Relaxed point defects in N7Mg3Li15 (P3m1)

Each is one defect in a periodic cell, named by the atoms that it adds and removes. Nearby atoms may have rearranged, and its site needn't be the most stable one. Unless it was free, the lattice is the bulk crystal's, which may come from another functional.

N in place of one Li atom (Li104Mg21N50, charge -2), loosely relaxed in r2SCAN:
175
Lattice="-7.0546 -6.1095 0 -8.8182 3.0547 0 0 0 -21.1854" pbc="T T T"
Mg -10.578 -4.071 -20.664
Mg -7.054 -4.067 -20.654
Mg -12.335 -1.016 -20.661
Mg -8.816 -1.02 -20.673
Mg -5.292 -1.019 -20.666
Mg -1.761 -1.008 -20.667
Mg -7.048 2.039 -20.662
Mg -15.867 -3.051 -18.951
Mg -12.349 -3.058 -18.956
Mg -8.817 -3.053 -18.954
Mg -5.292 -3.065 -18.953
Mg -7.05 -0.014 -18.951
Mg -3.521 0.001 -18.95
Mg -10.579 -0.009 -18.948
N -10.581 -4.072 -18.474
N -7.061 -4.071 -18.471
N -12.342 -1.019 -18.476
N -8.817 -1.019 -18.487
N -5.281 -1.023 -18.475
N -1.76 -1.023 -18.476
N -7.055 2.023 -18.476
Li -8.815 -5.083 -17.491
Li -14.108 -2.04 -17.477
Li -10.584 -2.046 -17.489
Li -7.036 -2.033 -17.487
Li -3.515 -2.04 -17.491
Li -8.823 1.03 -17.487
Li -5.295 1.015 -17.493
Li -10.583 -4.115 -16.362
Li -7.069 -4.059 -16.355
Li -12.317 -1.008 -16.36
Li -8.814 -1.013 -16.391
Li -5.246 -0.996 -16.359
Li -1.795 -0.995 -16.359
Li -7.053 2.007 -16.356
N -8.836 -5.069 -15.495
N -7.069 -2.053 -15.506
N -14.104 -2.034 -15.511
N -10.582 -2.006 -15.508
N -3.495 -2.019 -15.495
N -8.787 1.01 -15.505
N -5.289 0.994 -15.495
Mg -5.28 -3.063 -14.884
Mg -15.859 -3.044 -14.882
Mg -12.353 -3.046 -14.882
Mg -8.854 -3.026 -14.873
Mg -10.539 0.027 -14.863
Mg -7.048 -0.047 -14.861
Mg -3.522 0.009 -14.775
Li -8.633 -5.009 -13.486
Li -7.033 -2.231 -13.482
Li -3.555 -2.197 -13.489
Li -10.729 -1.973 -13.485
Li -8.674 1.124 -13.482
Li -5.425 1.132 -13.487
Li -14.106 -2.034 -13.39
Li -10.534 -4.083 -12.671
N -12.249 -3.104 -12.731
N -5.283 -2.947 -12.731
Li -8.811 -1.014 -12.682
Li -5.307 -0.975 -12.671
Li -1.789 -1.042 -12.685
N -0.09 -0.05 -12.729
N -8.763 -3.061 -12.556
N -10.613 -0.038 -12.561
N -7.071 0.058 -12.553
N -3.528 0 -12.505
Li -6.871 -4.172 -12.274
Li -12.489 -1.102 -12.323
Li -7.057 2.225 -12.305
Li -8.923 -5.186 -11.421
Li -10.426 -2.096 -11.405
Li -7.086 -1.874 -11.402
Li -3.544 -1.905 -11.428
Li -8.951 0.908 -11.407
Li -5.173 0.975 -11.422
Li -5.309 -3.214 -10.758
Li -15.714 -3.015 -10.755
Li -12.479 -2.926 -10.772
Li -8.679 -3.161 -10.48
Li -10.746 -0.075 -10.48
Li -7.04 0.178 -10.479
Li -3.536 -0.004 -10.375
N -14.12 -2.036 -10.247
N -8.868 -5.07 -9.387
Li -6.943 -4.174 -9.406
Li -10.673 -4.006 -9.425
N -7.089 -2.084 -9.383
N -10.612 -1.994 -9.385
N -3.493 -2.02 -9.392
Li -12.5 -1.075 -9.404
Li -5.32 -1.125 -9.423
Li -8.823 -1.021 -9.42
Li -1.671 -0.99 -9.423
N -8.776 1.012 -9.387
N -5.301 0.961 -9.386
Li -7.026 2.187 -9.404
N -14.119 -2.039 -8.756
Li -8.783 -3.1 -8.355
Li -10.643 -0.014 -8.357
Li -7.04 0.056 -8.356
Li -3.531 0.001 -8.308
Li -15.801 -3.058 -8.203
Li -5.333 -3.116 -8.205
Li -12.384 -2.983 -8.199
Li -8.837 0.942 -7.35
Li -8.841 -5.088 -7.342
Li -10.512 -2.011 -7.346
Li -7.115 -1.988 -7.348
Li -3.515 -2.025 -7.344
Li -5.291 0.999 -7.343
Li -14.114 -2.031 -7.007
Li -7.061 2.03 -6.252
Li -10.577 -4.07 -6.236
Li -7.063 -4.06 -6.248
N -8.82 -3.047 -6.244
Li -12.334 -1.014 -6.243
Li -8.817 -1.016 -6.194
Li -5.297 -1.011 -6.24
Li -1.765 -1.022 -6.234
N -10.579 -0.003 -6.247
N -7.062 0.002 -6.245
N -3.527 0.001 -6.237
N -12.328 -3.068 -6.116
N -5.288 -3.027 -6.118
N -0.026 -0.006 -6.114
Li -8.792 -5.113 -5.154
Li -10.619 -2.059 -5.158
Li -7.017 -2.062 -5.156
Li -3.562 -2.043 -5.157
Li -8.816 1.061 -5.159
Li -5.288 1.051 -5.155
Li -14.11 -2.044 -4.967
Li -8.827 -3.056 -4.198
Li -10.582 0.007 -4.201
Li -7.052 -0.007 -4.199
Li -3.529 0.002 -4.189
Li -12.295 -3.088 -4.126
Li -5.285 -3 -4.128
Li -0.054 -0.028 -4.125
N -8.816 -5.097 -3.072
Li -10.573 -4.082 -3.055
Li -7.056 -4.074 -3.077
N -10.575 -2.042 -3.079
N -7.054 -2.036 -3.078
N -3.527 -2.039 -3.075
Li -12.342 -1.023 -3.074
Li -8.819 -1.023 -3.092
Li -5.293 -1.013 -3.058
Li -1.773 -1.028 -3.056
N -8.819 1.012 -3.079
N -5.286 1.015 -3.073
Li -7.057 2.028 -3.076
N -14.107 -2.04 -2.986
Li -5.287 -3.09 -2.001
Li -15.844 -3.035 -1.999
Li -12.375 -3.044 -2.001
Li -8.808 -3.047 -2.036
Li -10.573 -0.013 -2.037
Li -7.066 -0.002 -2.036
Li -3.527 -0.002 -2.029
Li -8.82 -5.09 -0.975
Li -10.574 -2.043 -0.978
Li -7.049 -2.031 -0.975
Li -3.518 -2.039 -0.977
Li -8.823 1.018 -0.978
Li -5.293 1.01 -0.976
Li -14.105 -2.038 -0.926
N -15.868 -3.054 -0.01
N -12.338 -3.054 -0.013
N -8.814 -3.055 -0.03
N -5.285 -3.055 -0.012
N -10.576 0.006 -0.026
N -7.054 0.004 -0.028
N -3.528 0 -0.023

N in place of one Li atom (Li104Mg21N50, charge +1, atomic moments summing to 0.6 μB), loosely relaxed in r2SCAN:
175
Lattice="-7.0546 -6.1095 0 -8.8182 3.0547 0 0 0 -21.1854" pbc="T T T"
Mg -10.678 -4.056 -20.66
Mg -7.09 -4.053 -20.67
Mg -5.264 -1.095 -20.662
Mg -12.319 -1.004 -20.675
Mg -8.823 -1.025 -20.734
Mg -1.714 -0.951 -20.665
Mg -7.057 1.996 -20.672
Mg -8.893 -3.043 -19.028
Mg -7.04 -0.083 -19.025
Mg -3.527 -0.001 -18.996
Mg -10.521 0.055 -19.025
Mg -5.291 -3.203 -18.854
Mg -15.756 -2.983 -18.862
Mg -12.48 -2.986 -18.837
N -10.654 -4.065 -18.479
N -7.171 -4.01 -18.531
N -5.27 -1.085 -18.48
N -8.823 -1.025 -18.481
N -1.724 -0.97 -18.48
N -12.225 -0.949 -18.532
N -7.064 1.898 -18.534
Li -8.854 -5.057 -17.569
Li -7.124 -2.067 -17.571
Li -10.563 -1.985 -17.581
Li -3.484 -2.007 -17.583
Li -8.771 0.987 -17.583
Li -5.296 0.957 -17.581
Li -7.02 -4.118 -16.563
Li -12.318 -0.979 -16.552
Li -7.032 2.024 -16.558
Li -10.666 -4.027 -16.471
Li -5.306 -1.113 -16.471
Li -1.681 -0.986 -16.47
N -14.039 -2.053 -16.362
Li -8.819 -1.005 -16.408
N -8.791 -5.114 -15.482
N -10.583 -2.031 -15.485
N -7.041 -2.037 -15.48
N -3.547 -2.047 -15.482
N -8.818 1.023 -15.48
N -5.287 1.053 -15.484
N -14.124 -2.027 -15.082
Mg -8.797 -3.081 -14.99
Mg -7.036 0.029 -14.956
Mg -3.53 0.003 -14.98
Mg -10.608 0.003 -14.937
Mg -12.203 -3.109 -14.741
Mg -5.302 -2.89 -14.724
Mg -0.139 -0.1 -14.723
Li -8.941 -5.031 -13.471
Li -10.4 -1.961 -13.479
Li -3.425 -1.954 -13.467
Li -7.228 -1.934 -13.475
Li -8.815 0.829 -13.468
Li -5.265 0.906 -13.471
Li -14.11 -2.037 -13.27
Li -7.081 -4.051 -12.581
Li -12.305 -0.998 -12.59
N -3.527 0.003 -12.55
Li -7.047 2.005 -12.577
N -7.045 -6.099 -12.514
Li -10.613 -4.051 -12.493
N -5.284 -3.062 -12.51
N -12.352 -3.049 -12.514
N -8.833 -3.043 -12.529
Li -5.292 -1.051 -12.505
Li -1.729 -0.993 -12.497
N -10.561 0.014 -12.536
N -7.054 -0.016 -12.536
Li -8.817 -1.013 -12.314
Li -8.8 -5.055 -11.377
Li -10.663 -2.055 -11.378
Li -6.995 -2.101 -11.377
Li -3.509 -2.063 -11.378
Li -5.318 1.004 -11.377
Li -8.791 1.104 -11.375
Li -14.096 -2.027 -11.303
Li -3.52 0 -10.462
Li -7.063 -6.073 -10.415
Li -12.359 -3.09 -10.416
Li -8.837 -3.022 -10.441
Li -5.255 -3.049 -10.411
Li -10.545 0.003 -10.443
Li -7.071 -0.032 -10.443
N -8.809 -5.091 -9.376
N -10.573 -2.043 -9.381
N -7.046 -2.032 -9.379
N -3.522 -2.042 -9.377
N -8.818 1.016 -9.38
N -5.289 1.019 -9.377
Li -10.579 -4.08 -9.346
Li -7.055 -4.059 -9.337
N -14.105 -2.038 -9.349
Li -12.33 -1.027 -9.339
Li -8.817 -1.02 -9.317
Li -5.285 -1.015 -9.347
Li -1.764 -1.018 -9.347
Li -7.064 2.025 -9.338
Li -7.053 -6.103 -8.262
Li -12.352 -3.056 -8.263
Li -8.824 -3.068 -8.276
Li -5.287 -3.058 -8.261
Li -10.591 0.012 -8.278
Li -7.04 0.002 -8.278
Li -3.527 0 -8.283
Li -8.821 -5.095 -7.302
Li -14.108 -2.036 -7.294
Li -10.577 -2.032 -7.309
Li -7.058 -2.034 -7.308
Li -3.526 -2.03 -7.302
Li -8.815 1.013 -7.309
Li -5.284 1.017 -7.303
N -8.823 -3.054 -6.254
N -10.587 0.001 -6.254
N -7.059 0.002 -6.254
Li -10.581 -4.071 -6.22
Li -7.058 -4.075 -6.221
N -12.349 -3.053 -6.243
N -5.297 -3.052 -6.242
Li -12.348 -1.016 -6.22
Li -8.82 -1.019 -6.22
Li -5.296 -1.019 -6.22
Li -1.764 -1.022 -6.22
N -3.532 0.001 -6.248
N -0.006 0 -6.242
Li -7.054 2.035 -6.221
Li -10.592 -2.034 -5.15
Li -8.822 -5.102 -5.143
Li -14.113 -2.039 -5.14
Li -7.06 -2.048 -5.149
Li -3.536 -2.034 -5.143
Li -8.814 1.018 -5.15
Li -5.288 1.017 -5.144
Li -12.351 -3.062 -4.18
Li -8.839 -3.069 -4.191
Li -5.296 -3.059 -4.179
Li -10.59 0.008 -4.192
Li -7.046 -0.011 -4.192
Li -3.533 -0.004 -4.175
Li -8.824 3.049 -4.177
N -8.822 -5.086 -3.113
Li -10.594 -4.063 -3.056
Li -7.054 -4.054 -3.081
N -14.11 -2.039 -3.119
N -10.579 -2.037 -3.128
N -7.058 -2.038 -3.127
N -3.516 -2.042 -3.114
Li -12.336 -1.022 -3.079
Li -8.819 -1.014 -3.102
Li -5.29 -1.026 -3.058
Li -1.754 -1.007 -3.059
N -8.819 1.01 -3.127
N -5.298 1.007 -3.115
Li -7.072 2.036 -3.077
Li -7.053 -6.051 -2.006
Li -12.415 -3.078 -2.011
Li -5.256 -3.106 -2.01
Li -8.818 -3.042 -2.037
Li -10.574 -0.016 -2.036
Li -7.079 -0.016 -2.038
Li -3.531 -0.007 -2.013
Li -8.871 -5.045 -0.951
Li -10.605 -2.076 -0.997
Li -7.018 -2.037 -0.994
Li -3.474 -2.03 -0.958
Li -8.839 1.048 -0.996
Li -5.315 0.954 -0.96
Li -14.113 -2.042 -0.882
N -8.878 -3.054 -0.067
N -12.387 -3.038 -0.05
N -7.037 -0.052 -0.066
N -10.553 0.045 -0.064
N -5.291 -3.09 -0.047
N -15.845 -3.035 -0.044
N -3.529 0.002 -0.029

N in place of one Li atom (Li104Mg21N50, charge -1, atomic moments summing to 0.7 μB), loosely relaxed in r2SCAN:
175
Lattice="-7.0546 -6.1095 0 -8.8182 3.0547 0 0 0 -21.1854" pbc="T T T"
Mg -10.576 -4.076 -20.661
Mg -7.058 -4.065 -20.661
Mg -12.331 -1.013 -20.662
Mg -8.815 -1.014 -20.672
Mg -5.286 -1.013 -20.664
Mg -1.757 -1.008 -20.662
Mg -7.046 2.031 -20.661
Mg -12.345 -3.061 -18.954
Mg -8.814 -3.054 -18.954
Mg -10.573 -0.005 -18.953
Mg -7.049 -0.008 -18.957
Mg -3.521 0.003 -18.958
Mg -8.816 3.054 -18.951
Mg -5.285 -3.061 -18.948
N -10.579 -4.071 -18.469
N -7.053 -4.073 -18.472
N -12.337 -1.021 -18.473
N -8.813 -1.02 -18.481
N -5.282 -1.02 -18.47
N -1.763 -1.02 -18.469
N -7.055 2.03 -18.471
Li -8.809 -5.08 -17.498
Li -14.102 -2.04 -17.479
Li -10.58 -2.047 -17.496
Li -7.031 -2.033 -17.492
Li -3.514 -2.041 -17.497
Li -8.823 1.034 -17.493
Li -5.298 1.017 -17.499
Li -10.586 -4.116 -16.375
Li -7.059 -4.058 -16.368
Li -12.311 -1.009 -16.371
Li -8.815 -1.01 -16.402
Li -5.239 -0.996 -16.368
Li -1.796 -0.991 -16.367
Li -7.053 2.008 -16.363
N -8.828 -5.07 -15.49
N -7.062 -2.054 -15.498
N -14.101 -2.031 -15.499
N -10.578 -2.008 -15.504
N -3.495 -2.016 -15.489
N -8.786 1.011 -15.499
N -5.29 1.001 -15.487
Mg -5.274 -3.061 -14.891
Mg -15.856 -3.044 -14.891
Mg -12.35 -3.042 -14.89
Mg -8.847 -3.029 -14.9
Mg -10.541 0.027 -14.875
Mg -7.047 -0.046 -14.877
Mg -3.521 0.017 -14.791
Li -8.626 -5.003 -13.495
Li -7.03 -2.249 -13.491
Li -3.552 -2.168 -13.5
Li -10.708 -1.986 -13.5
Li -8.665 1.13 -13.494
Li -5.432 1.138 -13.493
Li -14.107 -2.032 -13.39
Li -10.536 -4.086 -12.685
N -12.251 -3.094 -12.703
N -5.272 -2.954 -12.701
Li -8.809 -1.016 -12.715
Li -5.313 -0.973 -12.684
Li -1.787 -1.043 -12.689
N -0.083 -0.044 -12.7
N -10.609 -0.04 -12.556
N -8.761 -3.063 -12.544
N -3.531 -0.003 -12.494
N -7.074 0.063 -12.535
Li -12.444 -1.079 -12.407
Li -6.879 -4.169 -12.282
Li -7.059 2.221 -12.315
Li -8.934 -5.18 -11.444
Li -10.437 -2.089 -11.427
Li -7.102 -1.869 -11.424
Li -3.562 -1.916 -11.447
Li -8.932 0.887 -11.433
Li -5.174 0.972 -11.44
Li -5.335 -3.18 -10.731
Li -15.799 -3.062 -10.726
Li -12.463 -2.952 -10.748
Li -8.692 -3.158 -10.499
Li -10.727 -0.06 -10.5
Li -7.037 0.162 -10.49
Li -3.538 -0.005 -10.395
N -14.188 -2.071 -10.184
N -8.85 -5.084 -9.391
Li -7.003 -4.138 -9.388
Li -10.658 -4.018 -9.44
N -7.081 -2.092 -9.382
N -3.516 -2.053 -9.394
N -10.646 -1.993 -9.386
Li -5.32 -1.107 -9.432
Li -8.829 -1.022 -9.431
Li -1.709 -1.009 -9.431
N -8.78 1.025 -9.386
N -5.305 0.984 -9.385
Li -7.021 2.116 -9.385
Li -12.407 -1.017 -9.345
N -14.145 -2.051 -8.801
Li -8.812 -3.087 -8.344
Li -10.595 0.013 -8.339
Li -7.042 0.026 -8.348
Li -3.531 0.005 -8.303
Li -5.375 -3.054 -8.206
Li -12.347 -3.05 -8.202
Li -8.82 3.015 -8.217
Li -8.851 -5.074 -7.327
Li -10.526 -1.994 -7.323
Li -7.147 -1.983 -7.32
Li -3.515 -2.036 -7.326
Li -8.81 0.934 -7.322
Li -5.295 0.969 -7.32
Li -14.121 -2.036 -7.003
N -8.827 -3.046 -6.257
N -10.576 0.003 -6.256
N -7.062 -0.004 -6.258
Li -10.585 -4.066 -6.231
Li -7.068 -4.056 -6.229
Li -12.327 -1.007 -6.197
Li -8.824 -1.016 -6.163
Li -5.296 -1.022 -6.227
Li -1.76 -1.019 -6.235
N -3.53 0.001 -6.249
N -0.008 0.003 -6.159
Li -7.052 2.023 -6.228
N -12.337 -3.057 -6.145
N -5.283 -3.042 -6.15
Li -8.804 -5.106 -5.148
Li -10.614 -2.066 -5.14
Li -7.013 -2.062 -5.139
Li -3.546 -2.027 -5.145
Li -5.281 1.043 -5.141
Li -8.814 1.061 -5.144
Li -14.106 -2.043 -4.969
Li -8.825 -3.057 -4.185
Li -10.578 0.009 -4.188
Li -7.05 -0.008 -4.188
Li -3.524 0.005 -4.176
Li -12.303 -3.088 -4.122
Li -5.272 -3.006 -4.127
Li -0.05 -0.016 -4.129
N -8.812 -5.095 -3.091
Li -7.052 -4.071 -3.067
N -10.572 -2.041 -3.09
N -7.05 -2.036 -3.092
N -3.523 -2.039 -3.088
Li -12.336 -1.023 -3.06
Li -8.816 -1.021 -3.082
N -8.816 1.014 -3.094
N -5.284 1.017 -3.087
Li -7.056 2.028 -3.067
Li -10.571 -4.079 -3.045
N -14.104 -2.039 -3.003
Li -5.29 -1.014 -3.05
Li -1.768 -1.026 -3.048
Li -5.285 -3.088 -1.997
Li -15.84 -3.034 -1.998
Li -12.375 -3.046 -1.996
Li -8.807 -3.045 -2.029
Li -10.572 -0.011 -2.031
Li -7.062 -0.001 -2.031
Li -3.526 -0.003 -2.025
Li -8.815 -5.09 -0.971
Li -10.575 -2.043 -0.973
Li -7.045 -2.033 -0.97
Li -3.518 -2.039 -0.972
Li -8.82 1.021 -0.973
Li -5.289 1.011 -0.969
Li -14.102 -2.036 -0.922
N -15.863 -3.052 -0.013
N -12.337 -3.053 -0.014
N -8.818 -3.051 -0.032
N -5.285 -3.053 -0.011
N -10.575 0.009 -0.032
N -7.049 -0.001 -0.034
N -3.521 -0.001 -0.032

N in place of one Mg atom (Li105Mg20N50, charge +1), loosely relaxed in r2SCAN:
175
Lattice="-7.0546 -6.1095 0 -8.8182 3.0547 0 0 0 -21.1854" pbc="T T T"
Mg -7.035 -4.052 -20.705
Mg -10.57 -4.046 -20.695
Mg -12.353 -0.999 -20.688
Mg -8.829 -0.984 -20.708
Mg -5.289 -0.985 -20.706
Mg -1.786 -0.984 -20.679
Mg -7.049 2.091 -20.713
Mg -7.06 -6.098 -18.997
Mg -12.338 -3.051 -18.954
Mg -8.785 -3.01 -19.02
Mg -5.267 -2.993 -18.975
Mg -10.604 0.035 -18.984
Mg -3.563 0.046 -18.959
Mg -7.059 0.055 -19.038
N -7.037 -4.036 -18.52
N -8.818 -0.987 -18.496
N -5.321 -0.964 -18.454
N -10.545 -4.03 -18.446
N -12.349 -1.009 -18.434
N -1.773 -0.97 -18.424
N -7.072 2.076 -18.426
Li -8.787 -5.044 -17.608
Li -14.146 -1.983 -17.599
Li -7.049 -1.866 -17.58
Li -8.811 0.923 -17.582
Li -10.507 -2.047 -17.547
Li -3.477 -1.931 -17.456
Li -5.452 1.026 -17.442
Li -7.078 -3.777 -16.569
Li -10.778 -3.994 -16.456
Li -8.775 -1.001 -16.412
Li -5.324 -0.985 -16.386
Li -12.095 -0.907 -16.443
Li -1.494 -1.065 -16.315
Li -7.395 2.068 -16.308
N -8.81 0.803 -15.559
N -8.308 -5.005 -15.543
N -5.913 -5.046 -15.548
N -7.048 -2.011 -15.488
N -10.651 -2.117 -15.446
N -3.493 -2.115 -15.43
N -5.218 0.963 -15.415
N -7.118 -5.523 -15.147
Mg -5.322 -2.978 -14.839
Mg -8.796 -2.941 -14.811
Mg -7.081 -0.019 -14.78
Mg -12.278 -3.209 -14.697
Mg -3.568 -0.151 -14.741
Mg -10.505 -0.056 -14.746
Li -8.814 2.034 -14.091
Li -8.47 -5.22 -13.497
Li -14.552 -2.106 -13.506
Li -3.508 -2.197 -13.409
Li -10.597 -2.104 -13.385
Li -7.017 -2.1 -13.402
Li -5.268 0.891 -13.381
Li -8.816 -0.804 -12.739
N -12.335 -3.196 -12.571
N -5.319 -3.156 -12.644
N -8.797 -3.017 -12.619
Li -12.461 -1.201 -12.568
N -3.457 -0.098 -12.586
Li -10.466 -4.169 -12.536
Li -1.743 -1.175 -12.465
N -10.701 -0.13 -12.487
N -6.943 -0.074 -12.472
Li -7.043 1.935 -12.483
Li -5.238 -1.13 -12.432
N -8.82 3.028 -12.265
Li -7.089 -4.017 -12.231
Li -8.761 1.043 -11.509
Li -10.485 -1.956 -11.371
Li -7.254 -1.85 -11.356
Li -8.783 -5.327 -11.339
Li -3.457 -2.271 -11.341
Li -14.165 -2.198 -11.344
Li -5.283 0.975 -11.349
Li -12.273 -3.087 -10.462
Li -5.4 -3.086 -10.486
Li -8.843 -3.163 -10.443
Li -3.532 -0.139 -10.439
Li -10.464 0 -10.399
Li -7.05 0.059 -10.38
Li -8.816 2.948 -10.293
N -10.566 -2.087 -9.372
N -7.058 -2.103 -9.395
N -3.526 -2.068 -9.376
Li -12.342 -1.042 -9.394
N -8.796 0.969 -9.363
N -5.288 0.972 -9.366
N -8.825 -5.143 -9.343
Li -10.586 -4.142 -9.335
Li -7.063 -4.13 -9.313
N -14.093 -2.063 -9.343
Li -8.795 -1.075 -9.317
Li -5.311 -1.071 -9.339
Li -1.763 -1.067 -9.277
Li -7.025 2.025 -9.296
Li -8.836 -3.096 -8.273
Li -5.261 -3.111 -8.296
Li -12.325 -3.039 -8.277
Li -3.547 -0.023 -8.265
Li -10.601 -0.074 -8.248
Li -7.052 -0.018 -8.236
Li -8.809 3.043 -8.185
Li -8.851 -5.11 -7.272
Li -10.569 -2.088 -7.271
Li -7.044 -2.098 -7.307
Li -3.534 -2.062 -7.291
Li -14.069 -2.043 -7.272
Li -8.831 0.966 -7.286
Li -5.282 1.024 -7.287
Li -10.584 -4.089 -6.183
Li -7.053 -4.092 -6.208
N -12.345 -3.066 -6.235
N -8.821 -3.073 -6.238
N -5.292 -3.068 -6.244
Li -12.337 -1.026 -6.2
Li -8.809 -1.038 -6.206
Li -5.293 -1.027 -6.227
Li -1.766 -1.034 -6.204
N -10.58 -0.017 -6.23
N -7.056 -0.013 -6.226
N -3.532 -0.014 -6.229
Li -7.057 2.024 -6.208
N -8.823 3.039 -6.2
Li -8.802 -5.105 -5.119
Li -14.117 -2.049 -5.12
Li -10.578 -2.031 -5.117
Li -7.042 -2.035 -5.141
Li -3.534 -2.028 -5.129
Li -8.816 1.023 -5.124
Li -5.3 0.999 -5.125
Li -12.344 -3.063 -4.174
Li -8.806 -3.056 -4.178
Li -5.291 -3.058 -4.177
Li -10.585 0.006 -4.168
Li -7.064 -0.01 -4.167
Li -3.526 0.001 -4.166
Li -8.819 3.05 -4.154
N -8.812 -5.085 -3.083
Li -10.578 -4.069 -3.077
Li -7.051 -4.065 -3.073
N -14.105 -2.03 -3.086
N -10.58 -2.03 -3.085
N -7.051 -2.028 -3.096
N -3.526 -2.028 -3.087
Li -12.346 -1.013 -3.076
Li -8.821 -1.012 -3.073
Li -5.292 -1.004 -3.08
Li -1.766 -1.012 -3.071
N -8.818 1.026 -3.079
N -5.287 1.03 -3.085
Li -7.054 2.042 -3.076
Li -7.057 -6.094 -2.029
Li -12.341 -3.044 -2.035
Li -8.823 -3.041 -2.042
Li -5.285 -3.015 -2.04
Li -10.582 0.02 -2.028
Li -7.059 0.03 -2.03
Li -3.526 0.014 -2.023
Li -8.809 -5.067 -0.991
Li -14.101 -1.999 -1.016
Li -10.585 -2.024 -0.997
Li -7.066 -2.019 -1.001
Li -3.525 -2.036 -0.981
Li -5.283 1.043 -0.986
Li -8.825 1.051 -0.982
N -7.062 -6.092 -0.023
N -12.333 -3.028 -0.009
N -8.809 -3.026 -0.036
N -5.28 -3.021 -0.026
N -10.596 0.032 -0.011
N -7.055 0.045 -0.025
N -3.532 0.035 -0.011
